Relaxed crystal structures

Rh3In (P63/mmc), relaxed in r2SCAN:
{"group": "P6_3/mmc", "cell": {"a": 5.571, "c": 4.497}, "sites": [["Rh", "6h", 0.8374, 0.6748, 0.25], ["In", "2c", "1/3", "2/3", 0.25]]}

Rh3ZnAl2 (P-3m1), relaxed in r2SCAN:
{"group": "P-3m1", "cell": {"a": 4.207, "c": 5.163}, "sites": [["Zn", "1a", 0, 0, 0], ["Al", "2d", "1/3", "2/3", 0.3289], ["Rh", "1b", 0, 0, 0.5], ["Rh", "2d", "1/3", "2/3", 0.828]]}

Rh2IrZnAl2 (P-3m1), relaxed in r2SCAN:
{"group": "P-3m1", "cell": {"a": 4.214, "c": 5.177}, "sites": [["Zn", "1a", 0, 0, 0], ["Al", "2d", "1/3", "2/3", 0.3283], ["Ir", "1b", 0, 0, 0.5], ["Rh", "2d", "1/3", "2/3", 0.8288]]}

Rh2IrZnAl2 (P4/mmm), relaxed in r2SCAN:
{"group": "P4/mmm", "cell": {"a": 2.978, "c": 8.968}, "sites": [["Zn", "1a", 0, 0, 0], ["Al", "2g", 0, 0, 0.3293], ["Ir", "1d", 0.5, 0.5, 0.5], ["Rh", "2h", 0.5, 0.5, 0.1702]]}

Sc2Rh2IrZn (P-3m1), relaxed in r2SCAN:
{"group": "P-3m1", "cell": {"a": 4.452, "c": 5.359}, "sites": [["Zn", "1a", 0, 0, 0], ["Sc", "2d", "1/3", "2/3", 0.3146], ["Ir", "1b", 0, 0, 0.5], ["Rh", "2d", "1/3", "2/3", 0.8272]]}

Rh3BeZnSi (P3m1), relaxed in r2SCAN:
{"group": "P3m1", "cell": {"a": 4.077, "c": 5.053}, "sites": [["Zn", "1a", 0, 0, 0], ["Be", "1b", "1/3", "2/3", 0.2997], ["Si", "1c", "2/3", "1/3", 0.6488], ["Rh", "1a", 0, 0, 0.493], ["Rh", "1b", "1/3", "2/3", 0.8035], ["Rh", "1c", "2/3", "1/3", 0.1662]]}

Rh3ZnGa2 (P-3m1), relaxed in r2SCAN:
{"group": "P-3m1", "cell": {"a": 4.226, "c": 5.193}, "sites": [["Zn", "1a", 0, 0, 0], ["Ga", "2d", "1/3", "2/3", 0.3233], ["Rh", "1b", 0, 0, 0.5], ["Rh", "2d", "1/3", "2/3", 0.8256]]}

Rh2IrZnAl2 (P4/mmm), relaxed in r2SCAN:
{"group": "P4/mmm", "cell": {"a": 2.979, "c": 17.935}, "sites": [["Al", "1a", 0, 0, 0], ["Ir", "2h", 0.5, 0.5, 0.0834], ["Al", "2g", 0, 0, 0.1701], ["Rh", "2h", 0.5, 0.5, 0.2483], ["Zn", "2g", 0, 0, 0.3343], ["Rh", "2h", 0.5, 0.5, 0.4185], ["Al", "1b", 0, 0, 0.5]]}

Rh2IrZnAl2 (Amm2), relaxed in r2SCAN:
{"group": "Amm2", "cell": {"a": 2.98, "b": 4.224, "c": 12.655}, "sites": [["Zn", "2a", 0, 0, 0], ["Al", "2a", 0, 0, 0.3354], ["Al", "2a", 0, 0, 0.6666], ["Ir", "2b", 0.5, 0, 0.1701], ["Rh", "2b", 0.5, 0, 0.5005], ["Rh", "2b", 0.5, 0, 0.8323]]}
